Relaxed surfaces of SrZr3O (Cmcm)

Miller indices refer to the conventional cell with roughly a = 3.4 Å, b = 17.1 Å, c = 8.3 Å. A slab's termination, or an adsorbate's site, needn't be the most stable one. Unless it was free, the lattice is the bulk crystal's, which may come from another functional.

A (010) slab (8 O, 8 Sr and 24 Zr atoms, net moment 0.2 μB), relaxed in r2SCAN with the first 20 atoms held:
40
Lattice="6.7911 0 0 0 8.3358 0 0 0 32.5824" pbc="T T F"
O 0 0 12.251
O 3.396 0 12.251
O 0 4.168 12.251
O 3.396 4.168 12.251
Zr 0 6.252 13.055
Zr 3.396 6.252 13.055
Zr 1.698 0.592 13.61
Zr 5.093 0.592 13.61
Zr 1.698 3.576 13.61
Zr 5.093 3.576 13.61
Sr 1.698 6.252 16.291
Sr 5.093 6.252 16.291
Sr 0 2.084 16.802
Sr 3.396 2.084 16.802
Zr 0 4.76 19.483
Zr 3.396 4.76 19.483
Zr 0 7.744 19.483
Zr 3.396 7.744 19.483
Zr 1.698 2.084 20.039
Zr 5.093 2.084 20.039
Sr 0 6.252 7.934
Sr 1.694 2.084 8.379
Sr 5.097 2.084 8.379
Zr 1.704 4.748 10.89
Zr 5.087 4.748 10.89
Zr 1.704 7.756 10.89
Zr 5.087 7.756 10.89
Zr 0 2.084 11.464
Zr 3.396 2.084 11.461
O 1.708 0.011 20.844
O 5.083 0.011 20.844
O 1.708 4.157 20.844
O 5.083 4.157 20.844
Zr 1.688 6.252 21.637
Zr 5.103 6.252 21.637
Zr 0 0.588 22.171
Zr 3.396 0.569 22.224
Zr 0 3.58 22.171
Zr 3.396 3.599 22.224
Sr 0 6.252 24.648

A (131) slab (8 O, 8 Sr and 24 Zr atoms, net moment 7.9 μB), relaxed in r2SCAN with the first 17 atoms held:
40
Lattice="9.0008 0 0 1.9214 9.8009 0 0 0 25.5761" pbc="T T F"
Zr 8.908 0.327 11.306
Zr 5.689 6.989 11.376
Zr 7.711 9.37 11.532
Sr 6.43 3.163 11.712
O 9.641 8.287 11.835
Sr 1.93 3.611 11.958
Zr 2.57 7.205 12.137
Zr 4.593 9.586 12.293
Zr 8.453 6.447 12.363
O 4.5 7.531 13.213
Zr 4.408 5.475 14.133
Zr 9.549 8.615 14.063
Zr 6.43 7.857 14.289
Sr 5.149 1.65 14.468
O 8.36 6.774 14.591
Sr 0.649 2.098 14.714
Zr 1.289 5.691 14.894
O 5.158 0.584 8.029
Sr 8.064 4.76 8.727
Zr 6.862 8.42 8.679
Zr 6.997 0.915 8.877
Sr 3.537 5.161 8.883
Zr 1.095 1.789 8.968
O 1.919 9.716 8.999
Zr 3.781 8.637 9.479
Zr 3.918 1.28 9.589
Zr 9.692 7.947 9.632
O 5.756 9.029 10.464
Zr 7.196 4.919 15.056
Zr 3.304 8.103 15.057
O 3.242 6.051 15.951
Zr 3.195 3.97 16.72
Zr 8.285 7.116 16.788
Zr 5.218 6.4 16.951
Zr 5.975 3.491 17.409
Zr 9.151 4.356 17.437
O 7.114 5.325 17.393
Sr 3.569 0.086 17.593
Sr 8.069 0.434 17.709
Zr 2.091 6.566 17.745

A (130) slab (8 O, 8 Sr and 24 Zr atoms, net moment 6.8 μB), relaxed in r2SCAN:
40
Lattice="8.3358 0 0 0 9.9875 0 0 0 25.6969" pbc="T T F"
Sr 2.084 7.405 7.461
Zr 0.697 3.7 8.175
Zr 3.471 3.7 8.175
Zr 2.084 0.938 8.29
O 0.015 1.679 8.477
O 4.153 1.679 8.477
Sr 6.252 6.249 8.478
Zr 6.252 2.241 8.991
Zr 4.752 9.67 9.297
Zr 7.752 9.67 9.297
Zr 0.596 2.042 10.755
Zr 3.572 2.042 10.755
Sr 2.084 5.772 10.792
Zr 2.084 9.3 10.955
O 4.176 9.96 11.425
O 8.328 9.96 11.425
Zr 6.252 0.683 11.816
Sr 6.252 4.407 11.773
Zr 4.773 7.935 12.149
Zr 7.73 7.935 12.149
Zr 0.605 0.32 13.548
Zr 3.562 0.32 13.548
Sr 2.084 3.849 13.924
Zr 2.084 7.573 13.881
O 0.008 8.283 14.272
O 4.16 8.283 14.272
Zr 6.252 8.943 14.742
Sr 6.252 2.484 14.904
Zr 4.764 6.214 14.942
Zr 7.74 6.214 14.942
Zr 0.584 8.573 16.4
Zr 3.584 8.573 16.4
Zr 2.084 6.015 16.706
Sr 2.084 2.007 17.219
O 4.183 6.576 17.22
O 8.321 6.576 17.22
Zr 6.252 7.318 17.407
Zr 4.865 4.556 17.521
Zr 7.639 4.556 17.521
Sr 6.252 0.851 18.236

A (001) slab (8 O, 8 Sr and 24 Zr atoms, net moment 4.7 μB), relaxed in r2SCAN:
40
Lattice="3.3955 0 0 0 17.1824 0 0 0 32.0715" pbc="T T F"
O 0 0.665 7.792
Zr 1.698 1.549 8.359
Zr 0 10.19 8.511
Zr 1.698 8.063 9.721
Zr 0 16.594 9.717
Sr 0 4.625 10.011
Sr 1.698 13.201 9.981
Zr 1.698 1.468 11.321
Zr 0 10.109 11.388
O 0 0.081 11.832
O 1.698 8.715 11.852
Zr 0 7.308 12.423
Zr 1.698 15.887 12.396
Zr 0 0.834 13.949
Sr 1.698 4.089 14.001
Zr 1.698 9.423 13.987
Sr 0 12.673 14.007
Zr 0 7.241 15.441
Zr 1.698 15.837 15.409
O 0 0.005 16.018
O 1.698 8.586 16.053
Zr 1.698 1.35 16.63
Zr 0 9.937 16.663
Sr 0 4.502 18.071
Zr 1.698 7.757 18.123
Sr 1.698 13.101 18.064
Zr 0 16.351 18.085
Zr 1.698 1.283 19.649
Zr 0 9.886 19.676
O 1.698 8.51 20.24
O 0 17.058 20.22
Zr 1.698 15.664 20.683
Zr 0 7.123 20.751
Sr 1.698 3.966 22.06
Sr 0 12.572 22.091
Zr 0 0.528 22.351
Zr 1.698 9.179 22.354
Zr 1.698 15.583 23.56
Zr 0 7.042 23.712
O 1.698 7.926 24.28

A (010) slab (4 O, 4 Sr and 12 Zr atoms, net moment 3.5 μB), relaxed in r2SCAN with the first 7 atoms held:
20
Lattice="3.3955 0 0 0 8.3358 0 0 0 29.9017" pbc="T T F"
O 0 0 12.251
O 0 4.168 12.251
Zr 0 6.252 13.055
Zr 1.698 0.592 13.61
Zr 1.698 3.576 13.61
Sr 1.698 6.252 16.291
Sr 0 2.084 16.802
Sr 0 6.252 7.914
Sr 1.698 2.084 8.347
Zr 1.698 4.741 10.875
Zr 1.698 7.762 10.875
Zr 0 2.084 11.46
Zr 0 4.772 19.478
Zr 0 7.732 19.478
Zr 1.698 2.084 20.044
O 1.698 4.174 20.825
O 1.698 8.33 20.825
Zr 1.698 6.252 21.661
Zr 0 0.596 22.174
Zr 0 3.572 22.174

A (041) slab (12 O, 12 Sr and 36 Zr atoms, net moment 10 μB), relaxed in r2SCAN:
60
Lattice="3.3955 0 0 0 37.5099 0 0 0 26.8552" pbc="T T F"
O 0 0.045 7.954
Zr 0 2.187 7.967
Zr 1.698 20.866 8.027
Zr 1.698 4.84 8.643
Zr 0 23.548 8.676
Sr 1.698 11.089 9.055
Sr 0 29.875 9.141
Zr 1.698 37.377 9.083
Zr 0 18.744 9.245
O 0 3.68 9.588
O 1.698 22.37 9.648
Zr 1.698 7.525 10.005
Zr 0 26.272 10.051
Zr 1.698 2.515 10.516
Sr 0 15.094 10.493
Zr 0 21.287 10.629
Sr 1.698 33.844 10.558
Zr 0 5.178 11.22
Zr 1.698 23.927 11.247
O 0 7.394 11.467
O 1.698 26.136 11.51
Zr 0 9.622 11.736
Zr 1.698 28.355 11.809
Zr 1.698 12.272 12.421
Zr 0 30.991 12.507
Sr 1.698 18.496 12.684
Sr 0 37.234 12.674
Zr 1.698 7.291 12.959
Zr 0 26.017 13.01
O 0 11.135 13.383
O 1.698 29.849 13.472
Zr 1.698 14.968 13.845
Zr 0 33.694 13.896
Sr 1.698 3.75 14.182
Sr 0 22.488 14.171
Zr 1.698 9.993 14.348
Zr 0 28.712 14.434
Zr 0 12.63 15.046
Zr 1.698 31.362 15.12
O 0 14.849 15.345
O 1.698 33.59 15.388
Zr 0 17.057 15.608
Zr 1.698 35.806 15.636
Zr 1.698 19.697 16.226
Zr 0 0.96 16.34
Sr 0 7.14 16.297
Sr 1.698 25.891 16.363
Zr 1.698 14.712 16.804
Zr 0 33.459 16.85
O 0 18.614 17.207
O 1.698 37.305 17.268
Zr 1.698 22.24 17.61
Sr 1.698 11.109 17.714
Zr 0 3.607 17.772
Sr 0 29.895 17.8
Zr 1.698 17.436 18.18
Zr 0 36.144 18.212
Zr 0 20.118 18.828
Zr 1.698 1.288 18.888
O 1.698 3.429 18.901

A (021) slab (8 O, 8 Sr and 24 Zr atoms, net moment 3.9 μB), relaxed in r2SCAN:
40
Lattice="3.3955 0 0 0 23.9411 0 0 0 27.3651" pbc="T T F"
O 0 0.074 7.91
Zr 0 2.104 8.673
Zr 1.698 13.923 8.664
Zr 1.698 23.469 8.907
Zr 0 11.472 9.166
Sr 0 7.631 9.273
Sr 1.698 19.639 9.32
Zr 1.698 4.333 10.209
Zr 0 16.228 10.153
O 0 2.923 10.702
O 1.698 14.801 10.685
Zr 1.698 1.521 11.184
Zr 0 13.449 11.252
Zr 1.698 6.388 12.336
Sr 1.698 10.159 12.344
Zr 0 18.324 12.298
Sr 0 22.151 12.299
Zr 1.698 15.736 12.717
Zr 0 3.779 12.758
O 0 5.812 13.703
O 1.698 17.768 13.662
Zr 0 7.844 14.648
Zr 1.698 19.801 14.607
Sr 0 13.421 15.021
Zr 0 17.192 15.029
Sr 1.698 1.429 15.066
Zr 1.698 5.256 15.068
Zr 1.698 10.131 16.113
Zr 0 22.059 16.181
O 0 8.779 16.68
O 1.698 20.657 16.663
Zr 1.698 7.352 17.212
Zr 0 19.247 17.156
Sr 0 3.941 18.045
Sr 1.698 15.949 18.092
Zr 1.698 12.108 18.199
Zr 0 0.11 18.459
Zr 0 9.657 18.701
Zr 1.698 21.476 18.693
O 1.698 23.506 19.455

A (001) slab (4 O, 4 Sr and 12 Zr atoms, net moment 2.3 μB), relaxed in r2SCAN with the first 8 atoms held:
20
Lattice="3.3955 0 0 -1.6978 8.5912 0 0 0 31.4798" pbc="T T F"
Zr 0 7.232 12.46
Zr 0 0.804 13.952
Sr 1.698 4.04 13.952
Zr 0 7.232 15.444
O 0 0 16.036
Zr 1.698 1.359 16.628
Sr 0 4.551 18.12
Zr 1.698 7.787 18.12
O 0 0.537 7.811
Zr 1.698 1.429 8.366
Zr 1.698 7.907 9.753
Sr 0 4.54 9.987
Zr 1.698 1.386 11.324
O 0 0.006 11.856
Zr 1.698 1.325 19.662
O 1.698 8.517 20.246
Zr 0 7.125 20.722
Sr 1.698 4.034 22.113
Zr 0 0.599 22.371
Zr 0 7.053 23.592

A (113) slab (10 O, 10 Sr and 30 Zr atoms, net moment 1.8 μB), relaxed in r2SCAN with the first 20 atoms held:
50
Lattice="8.7573 0 0 -1.9748 13.0135 0 0 0 25.635" pbc="T T F"
Zr 7.095 3.367 10.753
Zr 5.778 11.911 10.911
Zr 0.788 1.455 11.1
O -0.658 5.228 11.534
Zr 6.652 9.001 11.967
Zr -0.312 11.558 12.157
Zr 0.346 7.088 12.315
O 0 0 12.601
Sr 3.634 3.215 12.569
Sr 3.148 9.798 12.632
Zr 6.436 5.925 12.886
Zr 7.095 1.456 13.044
Zr 0.13 4.013 13.234
O 7.441 7.786 13.668
Zr 5.994 11.559 14.101
Zr 1.004 1.102 14.291
Zr -0.312 9.646 14.449
O 8.099 2.558 14.734
Sr 2.976 5.773 14.703
Sr 2.49 12.356 14.766
Zr 8.115 4.094 7.849
Zr 0.958 6.639 8.128
Zr 1.622 2.095 8.151
Sr 3.123 10.491 8.168
Sr 4.531 4.15 8.286
O -0.629 7.954 8.464
Zr 7.735 0.933 8.669
Zr 6.671 9.423 8.771
Zr -0.567 12.163 9.078
O 0.03 2.764 9.479
Zr 7.279 6.426 9.813
Zr 0.409 9.074 10.103
Zr 1.095 4.58 10.271
Sr 4.33 0.452 10.412
Sr 3.863 7.121 10.449
O -1.308 10.52 10.468
Zr 5.694 8.414 14.92
Zr 6.392 3.994 15.129
Zr -0.471 6.596 15.374
O 6.761 10.211 15.698
Zr 7.395 0.961 16.197
Zr 0.146 3.668 16.416
Zr -0.939 12.039 16.576
O 7.427 5.122 16.779
Sr 3.659 2.366 16.948
Sr 2.242 8.845 16.945
Zr 5.863 6.421 17.126
Zr 5.221 10.887 17.092
Zr -1.259 8.91 17.32
O 6.097 12.654 17.646

A (041) slab (6 O, 6 Sr and 18 Zr atoms, net moment 5 μB), relaxed in r2SCAN with the first 12 atoms held:
30
Lattice="3.3955 0 0 -1.6978 18.755 0 0 0 26.6151" pbc="T T F"
Zr 0 5.189 11.278
O 0 7.41 11.518
Zr 0 9.63 11.759
Zr 1.698 12.263 12.49
Sr 1.698 18.523 12.7
Zr 1.698 7.313 12.998
O 0 11.115 13.428
Zr 1.698 14.916 13.858
Sr 1.698 3.707 14.155
Zr 1.698 9.966 14.365
Zr 0 12.599 15.097
O 0 14.82 15.337
O 0 0.085 7.959
Zr 0 2.227 7.989
Zr 1.698 4.873 8.688
Sr 1.698 11.131 9.093
Zr 0 18.654 9.087
O 0 3.709 9.623
Zr 1.698 7.536 10.048
Zr 1.698 2.534 10.538
Sr 0 15.119 10.529
Zr 0 17.032 15.598
Zr 0 0.926 16.216
Sr 0 7.141 16.329
Zr 1.698 14.704 16.817
O 0 18.598 17.193
Zr 0 3.476 17.594
Sr 1.698 11.116 17.768
Zr 1.698 17.424 18.171
Zr 1.698 1.352 18.814

A (010) slab (4 O, 4 Sr and 12 Zr atoms, net moment 1 μB), relaxed in r2SCAN:
20
Lattice="3.3955 0 0 0 8.3358 0 0 0 32.0712" pbc="T T F"
Sr 0 2.084 7.945
Zr 0 4.745 10.382
Zr 0 7.759 10.382
Zr 1.698 2.084 10.962
O 1.698 4.172 11.743
O 1.698 8.331 11.743
Zr 1.698 6.252 12.531
Zr 0 0.582 13.119
Zr 0 3.585 13.119
Sr 0 6.252 15.772
Sr 1.698 2.084 16.299
Zr 1.698 4.75 18.952
Zr 1.698 7.753 18.952
Zr 0 2.084 19.541
O 0 0.005 20.328
O 0 4.163 20.328
Zr 0 6.252 21.109
Zr 1.698 0.577 21.689
Zr 1.698 3.591 21.689
Sr 1.698 6.252 24.126

A (132) slab (10 O, 10 Sr and 30 Zr atoms, net moment 7 μB), relaxed in r2SCAN with the first 18 atoms held:
50
Lattice="9.9875 0 0 -3.4632 10.1789 0 0 0 26.9437" pbc="T T F"
Zr 2.035 5.901 11.49
O 1.732 1.737 11.779
O 0 6.826 11.779
Zr -2.035 7.751 12.068
Sr 5.647 4.776 12.484
Zr -0.691 4.885 12.639
Zr -0.303 1.693 12.747
Zr 2.035 3.457 13.203
Zr 2.423 0.266 13.311
Sr 6.073 0.375 13.466
Zr 0.303 7.578 13.882
O 0 3.413 14.171
O -1.732 8.503 14.171
Zr 6.221 9.428 14.46
Sr 3.915 6.452 14.876
Zr 7.565 6.561 15.031
Zr 7.952 3.369 15.139
Zr 0.303 5.134 15.595
Sr 9.419 0.583 7.505
Zr 2.824 1.631 8.02
Zr -0.367 8.663 8.061
Sr 6.319 6.694 8.445
Zr 5.442 0.212 8.579
Zr 2.229 7.288 8.684
Zr 3.676 4.29 9.272
O 1.701 5.189 9.333
O 3.459 0.126 9.521
Zr -0.29 6.092 9.704
Sr 7.465 2.869 9.991
Zr 1.03 3.19 10.159
Zr 1.413 0.009 10.364
Zr 3.778 1.819 10.914
Zr 0.722 8.761 10.94
Sr 4.425 8.74 10.997
Zr 0.703 1.957 15.726
Sr 4.216 2.207 15.902
Zr -1.388 9.221 16.267
O -3.407 10.118 16.508
O -1.717 5.08 16.561
Zr 7.985 0.864 16.742
Zr 5.965 8.12 17.391
Zr 6.291 4.863 17.545
Sr 1.979 8.605 17.544
Zr -0.876 3.535 17.959
Zr -1.323 6.723 17.988
Zr 0.261 0.667 18.538
Sr 2.439 4.175 18.529
O 6.675 6.611 18.603
Zr 6.425 2.195 18.812
O 8.437 1.735 18.904
